Relaxed surfaces of TaC2Ti2Ga2 (P-3m1)

Miller indices refer to the conventional cell with roughly a = 3.1 Å, c = 11.7 Å. A slab's termination, or an adsorbate's site, needn't be the most stable one. Unless it was free, the lattice is the bulk crystal's, which may come from another functional.

A (0001) slab (2 C, 2 Ga, 1 Ta and 2 Ti atoms), relaxed in RPBE:
7
Lattice="3.1383 0 0 -1.5691 2.7178 0 0 0 24.1453" pbc="T T F"
Ga 0 0 7.464
Ti 0 1.812 9.642
C 1.569 0.906 10.739
Ta 0 0 12.073
C 0 1.812 13.406
Ti 1.569 0.906 14.503
Ga 0 0 16.681

A (0001) slab with CO added as an adsorbate (9 C, 8 Ga, 1 O, 4 Ta and 8 Ti atoms), relaxed in RPBE with the first 16 atoms held:
30
Lattice="6.2765 0 0 -3.1383 5.4356 0 0 0 24.1453" pbc="T T F"
Ga 0 0 6.214
Ga 3.138 0 6.214
Ga -1.569 2.718 6.214
Ga 1.569 2.718 6.214
Ti 0 1.812 8.392
Ti 3.138 1.812 8.392
Ti -1.569 4.53 8.392
Ti 1.569 4.53 8.392
C 1.569 0.906 9.489
C 4.707 0.906 9.489
C 0 3.624 9.489
C 3.138 3.624 9.489
Ta 0 0 10.823
Ta 3.138 0 10.823
Ta -1.569 2.718 10.823
Ta 1.569 2.718 10.823
C 0.005 1.81 12.163
C 3.133 1.809 12.163
C -1.569 4.535 12.163
C 1.569 4.53 12.156
Ti 4.707 0.908 13.245
Ti -0.001 3.623 13.246
Ti 3.14 3.622 13.245
Ti 1.568 0.905 13.273
Ga -1.558 2.727 15.345
Ga 1.573 2.821 15.432
Ga 0.094 5.387 15.434
Ga 3.033 5.375 15.434
C 4.683 2.68 17.396
O 4.669 2.663 18.548

A (0001) slab with CO added as an adsorbate (9 C, 8 Ga, 1 O, 4 Ta and 8 Ti atoms), relaxed in RPBE with the first 16 atoms held:
30
Lattice="6.2765 0 0 -3.1383 5.4356 0 0 0 24.1453" pbc="T T F"
Ga 0 0 6.214
Ga 3.138 0 6.214
Ga -1.569 2.718 6.214
Ga 1.569 2.718 6.214
Ti 0 1.812 8.392
Ti 3.138 1.812 8.392
Ti -1.569 4.53 8.392
Ti 1.569 4.53 8.392
C 1.569 0.906 9.489
C 4.707 0.906 9.489
C 0 3.624 9.489
C 3.138 3.624 9.489
Ta 0 0 10.823
Ta 3.138 0 10.823
Ta -1.569 2.718 10.823
Ta 1.569 2.718 10.823
C 0.002 1.811 12.159
C 3.147 1.815 12.168
C -1.568 4.521 12.168
C 1.562 4.534 12.16
Ti 1.577 0.902 13.229
Ti 3.115 3.637 13.23
Ti 4.729 0.904 13.274
Ti 0.012 3.606 13.274
Ga 3.102 0.021 15.36
Ga 4.565 2.8 15.387
Ga 0.083 0.011 15.51
Ga 1.601 2.64 15.51
C 0.677 1.421 17.119
O 0.665 1.428 18.3

A (0001) slab (8 C, 8 Ga, 4 Ta and 8 Ti atoms), relaxed in RPBE with the first 16 atoms held:
28
Lattice="6.2765 0 0 -3.1383 5.4356 0 0 0 24.1453" pbc="T T F"
Ga 0 0 6.214
Ga 3.138 0 6.214
Ga -1.569 2.718 6.214
Ga 1.569 2.718 6.214
Ti 0 1.812 8.392
Ti 3.138 1.812 8.392
Ti -1.569 4.53 8.392
Ti 1.569 4.53 8.392
C 1.569 0.906 9.489
C 4.707 0.906 9.489
C 0 3.624 9.489
C 3.138 3.624 9.489
Ta 0 0 10.823
Ta 3.138 0 10.823
Ta -1.569 2.718 10.823
Ta 1.569 2.718 10.823
C 0 1.812 12.158
C 3.138 1.812 12.158
C -1.569 4.53 12.158
C 1.569 4.53 12.158
Ti 1.569 0.906 13.253
Ti 4.707 0.906 13.251
Ti 0 3.624 13.251
Ti 3.138 3.624 13.251
Ga -1.568 2.719 15.44
Ga 1.569 2.72 15.441
Ga 0.002 5.435 15.441
Ga 3.135 5.434 15.441
